Relaxed structures from a DFT study of these cases:
- an In vacancy with added H near the interface of amorphous HfO2 on amorphous In2O3
- an In vacancy near the interface of amorphous HfO2 on amorphous In2O3

They can include metastable forms and reference structures, such as a clean host or a free molecule. Learned potentials proposed many of the starting structures, and made any amorphous part.

A periodic cell (HHf40In51O158), relaxed in r2SCAN:
250
Lattice="11 0 0 0 11 0 0 0 26.2338" pbc="T T T"
O 10.855 9.493 -0.002
O 9.517 7.127 0.248
Hf 7.695 8.154 0.242
Hf 5.623 5.473 0.34
O 5.822 9.453 0.261
O 0.021 4.531 0.396
In 1.838 5.658 0.518
O 3.928 6.424 0.54
O 1.004 0.85 0.604
In 9.824 0.234 0.723
O 7.726 0.841 0.77
O 2.723 3.664 1.007
O 2.792 9.704 1.096
In 5.729 0.329 1.43
In 4.277 8.281 1.443
In 0.732 2.904 1.485
O 3.787 1.28 1.625
O 6.477 7.161 1.619
O 8.664 9.282 1.704
In 10.745 8.228 1.871
O 9.812 2.004 2.043
O 1.584 7.21 1.992
In 7.872 2.977 2.124
O 5.686 4.549 2.103
In 2.094 0.145 2.466
O 6.128 1.986 2.714
In 4.21 3.094 2.682
O 8.374 4.92 2.718
O 1.031 4.707 2.913
O 0.235 10.047 2.969
O 5.642 10.187 3.244
O 1.314 1.912 3.316
In 6.634 5.956 3.401
O 4.264 7.542 3.424
In 7.499 9.272 3.398
In 10.161 5.167 3.701
In 2.349 6.431 3.738
O 10.219 7.332 3.772
In 10.128 1.615 4.099
O 3.545 4.574 4.132
O 8.16 2.416 4.371
O 7.267 7.597 4.5
O 2.655 10.541 4.504
In 6.305 1.021 4.651
O 4.214 2.064 4.665
In 1.718 3.533 4.66
O 8.069 10.693 4.801
In 0.787 9.548 4.939
O 10.653 3.441 4.981
In 4.19 9.014 4.954
O 2.189 7.997 5.231
O 6.372 5.024 5.332
O 1.325 5.516 5.578
In 9.142 7.434 5.59
O 10.802 0.478 5.667
O 9.193 5.378 5.674
In 4.811 3.696 5.798
O 5.022 10.733 6.026
In 8.005 3.637 6.119
In 3.167 0.817 6.154
O 6.375 2.247 6.453
O 2.009 2.58 6.54
O 10.455 8.889 6.471
In 9.101 10.528 6.603
O 4.435 7.741 6.693
In 2.618 6.539 6.883
In 6.092 6.484 6.895
In 10.796 4.862 6.979
O 7.809 7.573 7.108
O 4.198 4.954 7.298
O 9.718 3.053 7.514
In 0.384 1.588 7.556
O 1.813 10.859 7.62
O 7.32 10.111 7.676
In 5.779 0.528 7.941
O 4.025 1.698 8.131
O 7.37 4.614 8.141
O 1.601 4.953 8.219
O 10.303 6.527 8.241
O 10.007 0.223 8.364
O 2.104 7.724 8.546
In 0.656 9.304 8.537
In 3.045 3.513 8.568
O 5.851 7.002 8.972
In 8.537 7.575 8.983
O 7.505 9.612 9.046
In 4.161 8.208 9.152
O 4.54 10.208 9.181
In 8.632 3.329 9.346
O 7.021 1.485 9.381
O 1.47 2.163 9.408
In 2.869 0.44 9.614
O 10.024 8.93 9.741
In 6.117 5.163 9.755
In 0.674 5.97 9.761
In 8.68 0.095 10.025
O 4.406 4.019 10.169
O 10.265 4.424 10.156
O 1.667 9.928 10.403
O 9.456 1.891 10.829
In 5.595 2.171 10.889
O 7.187 3.735 10.96
O 3.511 7.243 10.986
O 8.237 7.162 10.987
In 0.362 2.896 11.098
O 3.72 1.402 11.313
O 1.709 4.644 11.51
O 0.582 7.085 11.523
In 9.87 8.34 11.736
In 3.68 5.345 11.911
O 5.874 5.755 11.896
In 2.126 8.557 11.863
O 8.828 10.23 11.995
H 6.239 4.875 12.107
O 6.8 1.238 12.304
In 8.29 2.801 12.503
O 0.922 1.637 12.802
O 10.171 3.759 12.939
In 7.324 7.034 12.861
In 0.133 5.549 12.952
In 2.97 2.279 13.076
O 4.504 3.666 13.092
O 6.035 8.68 13.188
O 0.313 9.188 13.226
In 7.076 10.452 13.269
O 9.421 7.084 13.459
O 3.253 9.021 13.532
In 10.253 10.95 13.457
O 9.206 1.639 14.042
O 3.884 6.089 14.059
O 7.158 3.571 14.226
O 1.563 3.978 14.225
O 3.602 1.008 14.597
Hf 0.11 2.661 14.617
O 6.463 6.273 14.632
Hf 4.62 8.065 14.723
O 8.834 9.529 14.657
In 2.206 10.406 14.71
Hf 5.366 4.39 14.831
O 0.688 6.457 14.752
O 6.844 0.432 15.16
O 0.463 0.55 15.158
Hf 10.4 8.082 15.159
Hf 2.384 5.543 15.488
Hf 7.909 2.269 15.669
O 9.663 3.664 15.686
O 1.199 8.851 15.685
O 3.58 3.913 15.901
O 6.261 8.571 15.876
O 3.848 9.766 16.052
Hf 4.878 0.638 16.212
O 5.877 2.644 16.298
O 9.135 6.584 16.25
O 3.387 7.205 16.278
Hf 8.056 10.116 16.522
O 9.112 0.872 16.606
O 0.897 2.482 16.592
Hf 7.107 6.91 16.566
O 5.703 5.372 16.745
O 10.012 9.361 16.911
Hf 9.368 4.785 17.3
Hf 2.297 8.57 17.344
Hf 0.087 0.804 17.403
O 1.739 5.102 17.353
O 8.035 3.266 17.523
O 6.231 10.786 17.512
O 3.633 1.198 17.636
Hf 2.553 3.17 17.657
O 7.83 8.416 17.814
O 1.483 10.429 17.886
Hf 6.229 4.004 18.044
O 0.672 7.52 18.089
O 7.638 5.648 18.29
O 4.378 3.471 18.561
O 10.604 4.493 18.771
O 8.478 10.425 18.823
O 1.486 1.714 18.945
Hf 9.946 8.646 18.854
O 10.073 1.593 19.047
Hf 6.565 9.71 19.148
O 3.176 9.081 19.156
O 5.828 7.858 19.342
Hf 2.907 0.18 19.388
Hf 1.201 5.871 19.353
O 2.116 3.934 19.629
O 3.133 6.321 19.557
O 9.034 7.236 19.919
O 4.942 10.716 19.954
Hf 0.224 2.964 20.142
O 6.107 4.487 20.111
Hf 7.127 6.426 20.253
O 10.491 9.95 20.271
Hf 8.94 0.627 20.446
Hf 4.079 3.678 20.54
Hf 4.017 7.721 20.493
O 7.19 1.812 20.607
O 0.472 7.474 20.599
O 3.657 1.718 20.785
O 7.188 10.252 21.069
O 0.276 4.942 21.169
O 1.919 10.771 21.21
O 8.428 5.142 21.286
O 9.575 2.507 21.357
O 5.458 6.707 21.503
Hf 5.62 0.784 21.574
Hf 0.839 9.12 21.739
Hf 9.891 6.545 21.844
Hf 7.443 3.499 21.852
O 1.09 2.496 21.988
O 3.188 4.737 21.983
O 7.788 7.593 22.016
O 2.767 8.099 22.022
O 5.359 2.858 22.167
O 9.308 0.144 22.401
O 10 8.543 22.638
Hf 2.458 1.085 22.836
O 4.237 10.95 22.755
Hf 8.033 9.576 22.903
Hf 1.302 4.462 23.016
O 6.444 4.811 23.18
O 0.675 6.492 23.157
Hf 10.21 1.806 23.326
Hf 6.453 6.832 23.395
O 6.767 0.326 23.529
O 8.181 2.754 23.525
Hf 4.429 4.405 23.626
O 6.133 8.854 23.631
O 0.801 0.62 23.831
O 2.989 2.832 23.822
O 1.148 9.061 23.817
O 9.248 6.285 23.896
O 10.726 3.695 23.99
O 4.536 6.451 23.956
Hf 2.607 7.328 23.99
O 2.486 5.235 24.511
Hf 5.015 10.311 24.565
Hf 10.462 7.895 24.684
O 8.555 9.01 24.808
O 3.121 0.449 24.89
O 3.503 8.924 24.903
O 9.377 1.15 25.081
Hf 7.442 1.778 25.157
In 9.398 4.803 25.395
O 6.907 6.555 25.407
O 4.985 3.886 25.507
O 5.488 1.126 25.619
O 1.262 7.357 25.582
Hf 1.761 10.103 25.57
In 3.552 2.244 25.896
O 7.823 3.604 26.198

A periodic cell (HHf40In51O158), relaxed in r2SCAN:
250
Lattice="11 0 0 0 11 0 0 0 26.2338" pbc="T T T"
O 7.785 3.69 0.002
O 9.534 7.098 0.213
Hf 7.687 8.122 0.228
O 5.818 9.395 0.282
O 0.049 4.553 0.441
Hf 5.765 5.371 0.377
In 1.889 5.642 0.438
O 4.035 6.321 0.47
O 1.045 0.847 0.563
In 9.816 0.225 0.653
O 7.722 0.892 0.774
O 2.75 3.662 1.003
O 2.73 9.717 1.052
In 4.139 8.237 1.248
In 5.745 0.29 1.449
In 0.787 2.91 1.481
O 3.804 1.251 1.626
O 6.722 6.978 1.625
O 8.674 9.278 1.662
In 10.782 8.227 1.827
O 9.912 1.955 1.926
O 1.64 7.199 1.922
In 7.939 2.83 2.146
O 5.671 4.49 2.155
In 2.136 0.125 2.467
O 6.12 1.944 2.733
In 4.213 3.021 2.77
O 8.443 4.715 2.936
O 1.124 4.732 2.986
O 0.217 10.1 2.973
O 4.322 7.527 3.209
O 1.426 1.922 3.301
In 7.502 9.077 3.342
O 5.702 10.127 3.254
In 6.685 5.798 3.45
In 2.525 6.342 3.613
In 10.274 5.221 3.779
O 10.229 7.391 3.756
In 10.312 1.352 3.926
O 8.266 1.962 4.192
O 3.579 4.486 4.229
O 7.289 7.447 4.518
O 2.675 10.429 4.475
In 6.363 0.826 4.633
O 4.307 1.942 4.718
O 10.501 3.285 4.76
In 1.651 3.533 4.759
In 4.281 8.897 4.856
In 0.819 9.388 4.895
O 8.025 10.358 4.873
O 2.247 7.847 5.095
O 6.629 4.754 5.35
O 10.867 0.368 5.641
In 9.118 7.419 5.599
In 8.411 3.423 5.71
O 1.244 5.387 5.756
O 9.411 5.389 5.833
In 5.032 3.483 5.878
O 5.014 10.603 6.045
In 3.169 0.715 6.13
O 4.662 7.324 6.208
O 6.649 2.077 6.408
O 1.988 2.467 6.517
O 10.482 8.825 6.484
In 9.126 10.501 6.58
In 2.822 6.387 6.753
In 6.237 6.218 6.969
O 7.881 7.465 7.225
O 4.372 4.81 7.285
O 9.714 3.057 7.432
In 10.85 4.964 7.388
In 0.397 1.547 7.549
O 7.359 10.003 7.718
O 1.812 10.807 7.676
In 5.859 0.482 7.897
O 4.118 1.71 8.023
O 2.321 7.81 8.187
O 9.937 0.284 8.309
O 1.85 5.016 8.326
O 7.363 4.956 8.407
O 10.725 6.845 8.482
In 0.688 9.094 8.454
In 3.203 3.506 8.623
O 5.621 7.297 9.019
In 8.827 7.582 9.001
H 6.247 8.055 9.036
O 7.542 9.506 9.092
In 8.568 3.317 9.244
O 4.636 10.268 9.22
O 7.075 1.497 9.349
O 1.528 2.143 9.392
In 3.828 8.406 9.442
In 2.902 0.446 9.544
O 10.431 4.406 9.72
O 10.106 9.13 9.881
In 8.722 0.089 10.02
In 1.078 5.975 9.975
In 6.35 5.505 10.123
O 4.55 4.124 10.183
O 2.025 9.636 10.295
O 9.462 1.92 10.801
In 5.647 2.307 10.79
O 7.294 3.787 10.935
O 3.022 7.032 10.892
O 8.117 7.121 10.914
In 0.339 2.937 11.018
O 3.785 1.44 11.192
O 1.72 4.582 11.562
O 0.387 7.043 11.639
In 9.714 8.342 11.799
In 3.734 5.294 11.949
O 5.681 6.057 11.951
In 1.925 8.497 12.029
O 8.691 10.249 12.036
O 6.714 1.354 12.307
In 8.245 2.864 12.501
O 0.966 1.73 12.789
O 10.14 3.781 12.817
In 7.201 7.032 12.91
In 3.013 2.195 12.959
In 0.043 5.56 13.091
O 4.442 3.644 13.157
O 5.962 8.75 13.242
O 0.213 9.23 13.212
In 6.9 10.551 13.218
O 9.278 7.108 13.507
O 3.185 9.006 13.558
In 10.087 10.929 13.556
O 9.168 1.704 14.029
O 3.828 6.1 14.112
O 7.131 3.651 14.263
O 1.399 4.135 14.292
O 3.605 0.999 14.558
Hf 0.091 2.678 14.585
O 6.354 6.356 14.717
O 8.795 9.542 14.705
In 2.172 10.45 14.725
Hf 5.31 4.441 14.834
O 0.627 6.566 14.811
Hf 4.584 8.079 14.77
O 0.414 0.575 15.129
O 6.806 0.468 15.152
Hf 10.325 8.119 15.237
Hf 2.328 5.583 15.515
Hf 7.861 2.321 15.658
O 9.641 3.712 15.656
O 1.135 8.924 15.694
O 3.513 3.943 15.915
O 6.201 8.619 15.944
O 3.796 9.801 16.067
Hf 4.844 0.672 16.216
O 5.831 2.666 16.308
O 9.074 6.629 16.283
O 3.336 7.247 16.315
Hf 8.006 10.166 16.539
O 9.074 0.914 16.585
O 0.871 2.486 16.568
Hf 7.036 6.951 16.631
O 5.642 5.389 16.792
O 9.982 9.441 16.946
Hf 9.336 4.811 17.287
Hf 2.239 8.615 17.344
Hf 0.035 0.833 17.402
O 1.678 5.126 17.373
O 8.005 3.298 17.506
O 6.192 10.837 17.523
O 3.583 1.225 17.627
Hf 2.51 3.198 17.655
O 7.822 8.462 17.833
O 1.434 10.47 17.903
Hf 6.191 4.013 18.055
O 0.611 7.548 18.066
O 7.606 5.661 18.307
O 4.338 3.476 18.568
O 10.557 4.514 18.772
O 8.427 10.483 18.824
O 1.444 1.751 18.945
Hf 9.911 8.677 18.866
O 10.032 1.627 19.045
O 3.135 9.125 19.143
Hf 6.528 9.743 19.153
Hf 1.16 5.896 19.343
O 5.799 7.877 19.288
Hf 2.867 0.218 19.385
O 3.087 6.36 19.535
O 2.081 3.965 19.636
O 8.992 7.267 19.924
O 4.906 10.74 19.959
Hf 0.186 2.995 20.138
O 6.066 4.504 20.12
Hf 7.096 6.448 20.251
O 10.449 9.988 20.273
Hf 8.906 0.657 20.45
Hf 4.045 3.694 20.544
Hf 3.984 7.76 20.455
O 7.156 1.839 20.605
O 0.429 7.509 20.571
O 3.617 1.739 20.8
O 7.158 10.27 21.076
O 0.239 4.966 21.167
O 1.876 10.81 21.203
O 8.399 5.162 21.27
O 9.541 2.536 21.362
O 5.429 6.765 21.464
Hf 5.597 0.805 21.581
Hf 0.811 9.15 21.72
Hf 7.408 3.529 21.849
Hf 9.862 6.565 21.834
O 1.053 2.525 21.99
O 3.159 4.759 21.978
O 7.765 7.607 22.026
O 2.74 8.148 21.984
O 5.329 2.872 22.176
O 9.285 0.173 22.406
O 9.981 8.563 22.622
O 4.211 10.948 22.745
Hf 2.44 1.115 22.83
Hf 8.025 9.594 22.907
Hf 1.278 4.482 23.005
O 6.399 4.853 23.142
O 0.685 6.528 23.119
Hf 10.184 1.846 23.321
Hf 6.386 6.871 23.372
O 6.738 0.37 23.526
O 8.151 2.807 23.534
Hf 4.4 4.427 23.63
O 6.124 8.893 23.628
O 0.781 0.66 23.842
O 2.966 2.855 23.82
O 1.135 9.1 23.792
O 9.281 6.286 23.884
O 4.473 6.49 23.869
Hf 2.581 7.363 23.944
O 10.719 3.72 24.015
O 2.47 5.252 24.501
Hf 5.001 10.335 24.55
Hf 10.46 7.903 24.656
O 8.562 9.017 24.798
O 3.128 0.476 24.862
O 3.494 8.931 24.92
O 9.327 1.181 25.06
Hf 7.403 1.835 25.157
In 9.423 4.852 25.441
O 6.875 6.57 25.355
O 5.036 3.846 25.471
O 1.258 7.362 25.548
Hf 1.728 10.168 25.535
O 5.489 1.096 25.643
In 3.571 2.244 25.908
O 10.848 9.491 26.215

A periodic cell (HHf40In51O158), relaxed in r2SCAN:
250
Lattice="11 0 0 0 11 0 0 0 26.2338" pbc="T T T"
O 10.852 9.471 0.014
Hf 5.615 5.465 0.333
O 9.511 7.12 0.271
Hf 7.691 8.143 0.261
O 5.818 9.444 0.273
O 0.012 4.502 0.392
In 1.828 5.631 0.524
O 0.998 0.82 0.607
O 3.913 6.401 0.562
In 9.811 0.208 0.729
O 7.714 0.851 0.789
O 2.717 3.631 0.998
O 2.791 9.68 1.112
In 5.724 0.308 1.444
In 0.724 2.866 1.471
In 4.283 8.258 1.462
O 3.783 1.256 1.632
O 6.446 7.147 1.615
O 8.658 9.28 1.726
In 10.737 8.211 1.9
O 1.577 7.192 1.99
O 9.812 1.964 2.061
In 7.869 2.924 2.099
O 5.708 4.528 2.086
In 2.092 0.118 2.481
O 8.399 4.877 2.625
O 6.11 1.975 2.736
In 4.218 3.09 2.656
O 1.036 4.664 2.879
O 0.222 10.036 2.999
O 1.287 1.868 3.316
O 5.665 10.195 3.283
In 6.698 5.913 3.381
O 4.238 7.583 3.463
In 7.52 9.268 3.454
In 10.164 5.14 3.63
In 2.337 6.437 3.741
O 10.329 7.294 3.831
In 10.116 1.586 4.127
O 3.555 4.58 4.082
O 8.155 2.399 4.375
O 7.43 7.519 4.414
In 1.759 3.491 4.608
O 2.62 10.549 4.551
In 6.285 1.012 4.663
O 4.143 2.077 4.671
O 8.038 10.689 4.877
O 10.697 3.415 4.973
In 4.154 9.03 5.005
In 0.758 9.533 4.965
O 6.328 5.029 5.326
O 2.18 7.999 5.262
O 9.135 5.273 5.545
O 1.372 5.487 5.53
O 10.74 0.475 5.744
In 9.24 7.319 5.68
In 4.756 3.717 5.785
In 7.941 3.629 6.112
O 4.998 10.752 6.061
In 3.128 0.86 6.184
O 6.321 2.269 6.444
O 10.454 8.897 6.517
O 1.932 2.618 6.557
In 9.057 10.482 6.677
In 10.837 4.701 6.817
O 4.408 7.756 6.789
In 6.073 6.437 6.932
In 2.567 6.55 6.889
O 7.706 7.728 6.965
O 4.144 4.992 7.278
O 9.672 3.008 7.544
In 0.341 1.564 7.614
O 1.814 10.92 7.662
O 7.322 10.158 7.847
O 10.086 6.38 7.859
In 5.719 0.569 7.964
O 3.966 1.748 8.129
O 7.338 4.755 8.153
O 1.518 5.005 8.25
O 10.021 0.096 8.513
O 1.981 7.781 8.507
In 3.022 3.592 8.61
In 0.602 9.444 8.565
In 8.42 7.532 8.833
O 5.987 7.107 8.981
In 4.185 8.218 9.074
O 7.651 9.627 9.179
O 4.499 10.227 9.187
In 8.657 3.525 9.335
O 6.921 1.596 9.352
O 1.435 2.224 9.421
In 0.469 6.336 9.492
In 2.86 0.49 9.661
O 10.229 8.314 9.677
In 6.193 5.311 9.95
In 8.473 0.348 10.135
O 4.46 4.084 10.14
O 10.235 4.718 10.263
O 1.586 9.993 10.45
O 9.483 2.068 10.759
H 8.995 5.915 10.805
O 8.356 6.682 10.813
O 3.48 7.248 10.845
In 5.591 2.307 10.971
O 7.263 3.778 10.954
In 0.362 3.008 11.078
O 3.736 1.447 11.324
O 0.702 6.981 11.544
In 9.978 8.307 11.736
O 1.951 4.333 11.773
In 2.182 8.552 11.816
In 3.817 5.397 11.903
O 5.829 5.953 11.881
O 8.947 10.184 11.879
O 6.996 1.161 12.107
In 8.311 2.904 12.53
O 0.863 1.647 12.791
O 10.209 3.802 12.946
In 0.385 5.46 12.947
In 7.273 6.942 12.885
In 2.902 2.425 13.02
O 4.604 3.619 13.083
O 6.099 8.702 13.175
O 0.332 9.175 13.213
In 7.187 10.443 13.264
In 10.334 0.001 13.369
O 9.324 7.163 13.375
O 3.28 9.014 13.5
O 9.198 1.641 14.01
O 3.854 6.087 14.057
O 7.19 3.592 14.252
O 1.528 3.99 14.345
O 3.564 1.086 14.565
Hf 0.089 2.645 14.643
O 8.86 9.613 14.608
O 6.382 6.31 14.683
O 0.676 6.484 14.746
Hf 4.662 8.081 14.707
In 2.238 10.432 14.672
Hf 5.368 4.402 14.807
O 6.832 0.451 15.123
Hf 10.4 8.116 15.114
O 0.468 0.549 15.154
Hf 2.394 5.576 15.522
Hf 7.904 2.262 15.675
O 9.649 3.646 15.694
O 1.202 8.882 15.663
O 3.591 3.945 15.911
O 6.319 8.604 15.858
O 3.882 9.787 15.994
Hf 4.865 0.669 16.168
O 9.096 6.57 16.214
O 5.877 2.647 16.293
O 3.412 7.24 16.279
Hf 8.042 10.107 16.497
O 9.115 0.861 16.595
O 0.887 2.485 16.612
Hf 7.097 6.912 16.597
O 5.706 5.367 16.778
O 9.978 9.297 16.869
Hf 9.358 4.785 17.299
Hf 2.278 8.582 17.332
Hf 0.083 0.813 17.404
O 1.752 5.117 17.375
O 8.035 3.259 17.532
O 6.23 10.806 17.489
O 3.617 1.19 17.613
Hf 2.557 3.172 17.657
O 7.819 8.418 17.833
O 1.46 10.425 17.892
Hf 6.228 3.994 18.053
O 0.677 7.528 18.093
O 7.649 5.643 18.308
O 4.38 3.443 18.57
O 10.604 4.499 18.766
Hf 9.929 8.645 18.846
O 8.485 10.429 18.805
O 10.071 1.594 19.047
O 1.489 1.713 18.952
O 3.181 9.083 19.135
Hf 6.561 9.724 19.129
O 5.828 7.866 19.345
Hf 2.906 0.182 19.382
Hf 1.204 5.873 19.362
O 2.117 3.933 19.631
O 3.135 6.319 19.576
O 9.036 7.239 19.926
O 4.939 10.719 19.95
Hf 0.221 2.964 20.14
O 6.099 4.488 20.12
Hf 7.123 6.43 20.261
O 10.48 9.94 20.272
Hf 8.939 0.619 20.444
Hf 4.076 3.671 20.545
Hf 4.016 7.733 20.494
O 7.186 1.806 20.605
O 0.474 7.467 20.61
O 3.651 1.71 20.792
O 7.189 10.243 21.06
O 0.272 4.934 21.171
O 1.917 10.759 21.203
O 8.426 5.138 21.288
O 9.573 2.497 21.357
O 5.452 6.715 21.509
Hf 5.618 0.776 21.576
Hf 0.833 9.115 21.746
Hf 7.439 3.493 21.849
Hf 9.891 6.538 21.85
O 1.087 2.488 21.985
O 3.184 4.727 21.99
O 7.788 7.582 22.025
O 2.766 8.098 22.028
O 5.358 2.848 22.17
O 9.301 0.134 22.4
O 9.996 8.534 22.649
Hf 2.453 1.071 22.832
O 4.234 10.938 22.757
Hf 8.028 9.566 22.905
Hf 1.297 4.448 23.018
O 6.44 4.804 23.179
O 0.674 6.478 23.159
Hf 10.204 1.792 23.325
Hf 6.447 6.823 23.402
O 6.761 0.312 23.526
O 8.173 2.737 23.52
Hf 4.426 4.39 23.63
O 6.125 8.844 23.631
O 0.793 0.605 23.821
O 2.989 2.813 23.822
O 1.143 9.045 23.829
O 9.25 6.274 23.907
O 10.719 3.679 23.988
O 4.534 6.434 23.975
Hf 2.599 7.311 23.992
O 2.48 5.217 24.515
Hf 5.006 10.294 24.567
Hf 10.456 7.883 24.697
O 8.542 8.997 24.818
O 3.111 0.426 24.892
O 3.5 8.904 24.914
O 9.367 1.124 25.082
Hf 7.435 1.758 25.148
In 9.389 4.781 25.394
O 6.91 6.547 25.411
O 4.98 3.868 25.509
O 5.483 1.104 25.624
O 1.256 7.336 25.586
Hf 1.759 10.079 25.584
In 3.552 2.219 25.891
O 7.818 3.577 26.177

A periodic cell (HHf40In51O158, charge -2), relaxed in r2SCAN:
250
Lattice="11 0 0 0 11 0 0 0 26.2338" pbc="T T T"
O 10.877 9.521 0
O 9.526 7.163 0.235
Hf 7.71 8.178 0.201
O 5.876 9.489 0.164
Hf 5.576 5.528 0.33
O 0.011 4.612 0.382
O 1.041 0.88 0.57
In 1.832 5.742 0.585
O 3.916 6.515 0.585
In 9.835 0.268 0.673
O 7.728 0.834 0.72
O 2.716 3.722 0.998
O 2.837 9.718 1.094
In 5.728 0.358 1.372
In 0.738 2.961 1.416
In 4.401 8.364 1.531
O 3.793 1.331 1.611
O 6.484 7.226 1.619
O 8.677 9.333 1.651
O 9.833 2.062 1.925
In 10.745 8.337 1.895
In 7.882 3.045 2.089
O 5.685 4.581 2.082
O 1.557 7.291 2.063
In 2.116 0.198 2.438
O 6.158 1.971 2.658
In 4.234 3.121 2.698
O 8.29 4.972 2.831
O 1.006 4.799 2.888
O 5.493 9.927 2.953
O 0.241 10.172 3
O 1.32 2.002 3.258
In 7.464 9.272 3.304
In 6.471 6.041 3.45
O 4.351 7.432 3.467
In 10.144 5.355 3.635
O 10.114 7.475 3.746
In 2.399 6.496 3.784
In 10.226 1.624 3.963
O 3.552 4.606 4.109
O 8.235 2.365 4.196
O 7.224 7.673 4.511
O 2.696 10.659 4.465
O 4.365 2.165 4.647
In 1.673 3.646 4.614
In 6.398 1.16 4.654
O 8.024 10.692 4.679
In 4.294 9.143 4.829
O 10.528 3.551 4.882
In 0.843 9.681 4.993
O 2.287 8.138 5.212
O 6.453 5.086 5.383
O 10.728 0.565 5.635
O 1.442 5.638 5.59
In 9.034 7.594 5.612
O 9.281 5.573 5.721
In 8.305 3.714 5.813
In 4.806 3.8 5.874
O 5.175 10.853 5.868
In 3.295 0.904 6.161
O 6.669 2.508 6.349
O 1.897 2.554 6.344
O 10.395 8.994 6.402
In 9.024 10.632 6.537
O 4.704 8.073 6.592
In 2.79 6.867 6.942
In 10.948 4.943 6.954
In 6.092 6.478 7.012
O 4.251 5.29 7.224
O 7.697 7.976 7.23
In 0.42 1.665 7.511
O 4.233 2.409 7.545
O 9.729 3.228 7.539
O 1.883 10.96 7.572
O 7.449 10.806 7.83
In 6.005 1.346 7.985
O 1.71 4.987 8.196
O 10.41 6.503 8.206
O 10.16 0.199 8.319
In 5.87 9.275 8.288
O 1.801 7.848 8.436
O 7.502 5.274 8.528
In 0.506 9.44 8.527
In 3.165 3.708 8.739
O 4.612 10.885 8.669
In 8.647 7.179 8.924
O 5.644 7.336 8.922
O 1.602 2.195 9.326
In 8.664 3.661 9.45
O 6.941 2.299 9.524
In 2.854 0.411 9.621
In 0.995 6.22 9.668
O 9.69 8.965 9.663
In 8.649 10.952 9.828
O 4.56 4.324 10.19
In 6.173 5.822 10.155
O 6.827 9.903 10.171
O 10.481 4.49 10.279
O 1.534 10.011 10.402
O 9.423 1.824 10.651
O 2.781 6.846 10.929
O 8.057 6.932 10.924
In 0.394 2.723 11.046
In 5.55 2.677 11.142
O 3.76 1.527 11.191
O 7.45 4.171 11.363
O 0.221 7.092 11.378
O 1.895 4.24 11.716
In 9.501 8.261 11.714
In 1.844 8.488 11.778
In 3.709 5.383 12.025
O 5.634 6.222 12.095
O 8.688 10.186 12.117
In 6.543 10.359 12.109
O 6.632 1.367 12.325
In 8.369 2.57 12.415
In 0.177 5.362 12.612
O 0.954 1.54 12.78
In 7.586 5.798 12.803
O 10.183 3.616 12.939
In 2.899 2.347 13.012
O 4.593 3.605 13.069
O 0.052 9.009 13.204
O 9.386 6.76 13.357
O 3.052 8.906 13.422
O 5.865 9.082 13.565
In 9.863 10.637 13.802
O 9.176 1.553 14.04
O 7.192 3.53 14.159
O 3.952 5.972 14.23
H 6.607 9.05 14.192
O 1.601 3.786 14.313
O 0.82 6.306 14.428
O 3.559 0.939 14.505
Hf 0.099 2.513 14.589
In 2.075 10.369 14.584
O 6.798 6.001 14.719
Hf 4.353 8.016 14.8
Hf 5.403 4.342 14.861
Hf 10.415 7.713 14.943
O 8.855 9.177 15.045
O 0.371 0.419 15.136
O 6.881 0.455 15.335
Hf 2.338 5.378 15.475
Hf 7.869 2.253 15.614
O 9.706 3.622 15.678
O 0.982 8.762 15.682
O 3.582 3.828 15.944
O 5.952 8.26 15.957
O 3.65 9.703 15.963
Hf 4.863 0.603 16.095
O 5.837 2.666 16.251
O 9.289 6.514 16.308
O 3.187 7.143 16.287
Hf 7.145 6.86 16.548
O 9.156 0.968 16.561
O 0.927 2.35 16.57
Hf 8.084 10.24 16.667
O 5.646 5.392 16.772
Hf 9.387 4.691 17.291
O 1.654 5.01 17.34
Hf 2.207 8.585 17.291
O 10.087 9.821 17.37
O 5.963 10.483 17.412
Hf 0.045 0.703 17.457
O 7.981 3.245 17.496
O 3.66 1.165 17.598
Hf 2.538 3.061 17.634
O 7.932 8.442 17.821
O 1.587 10.436 17.869
Hf 6.192 4.003 18.03
O 0.658 7.452 18.094
O 7.634 5.624 18.274
O 4.365 3.42 18.578
O 10.579 4.427 18.813
O 8.097 10.762 18.781
Hf 10.028 8.52 18.876
O 1.481 1.653 18.984
O 10.062 1.553 19.078
O 3.176 9.001 19.135
Hf 6.441 9.687 19.132
Hf 1.195 5.796 19.34
O 5.821 7.783 19.337
Hf 2.91 0.143 19.356
O 2.092 3.878 19.628
O 3.136 6.203 19.585
O 9.028 7.139 19.938
O 4.899 10.725 19.965
Hf 0.214 2.917 20.147
O 6.087 4.48 20.111
Hf 7.117 6.396 20.235
O 10.347 9.897 20.273
Hf 8.856 0.638 20.428
Hf 4.048 3.674 20.537
Hf 3.989 7.65 20.475
O 0.456 7.474 20.572
O 7.136 1.836 20.652
O 3.631 1.713 20.812
O 7.118 10.232 21.092
O 0.277 4.936 21.181
O 1.88 10.747 21.187
O 8.402 5.123 21.329
O 9.544 2.502 21.353
O 5.444 6.683 21.523
Hf 5.592 0.783 21.585
Hf 0.814 9.113 21.736
Hf 9.874 6.524 21.838
Hf 7.404 3.502 21.878
O 1.066 2.486 22.003
O 3.163 4.738 21.994
O 7.777 7.591 22.003
O 2.743 8.065 22.003
O 5.318 2.871 22.2
O 9.274 0.143 22.395
O 9.989 8.525 22.634
O 4.209 10.926 22.744
Hf 2.449 1.075 22.823
Hf 8.024 9.565 22.869
Hf 1.294 4.459 23.029
O 6.428 4.805 23.22
O 0.652 6.489 23.18
Hf 10.204 1.794 23.293
Hf 6.451 6.83 23.384
O 6.745 0.338 23.529
O 8.185 2.773 23.534
Hf 4.41 4.409 23.632
O 6.137 8.85 23.622
O 0.79 0.599 23.802
O 2.952 2.836 23.83
O 1.143 9.054 23.801
O 9.219 6.289 23.892
O 10.72 3.679 23.998
O 4.535 6.455 23.984
Hf 2.604 7.326 23.983
O 2.475 5.248 24.517
Hf 5.02 10.314 24.555
Hf 10.461 7.894 24.679
O 8.578 9.029 24.785
O 3.118 0.454 24.882
O 3.506 8.933 24.866
O 9.376 1.151 25.047
Hf 7.434 1.773 25.137
In 9.39 4.791 25.356
O 6.899 6.569 25.41
O 4.953 3.922 25.523
O 5.465 1.166 25.594
O 1.282 7.404 25.595
Hf 1.792 10.081 25.57
In 3.521 2.267 25.892
O 7.832 3.607 26.188
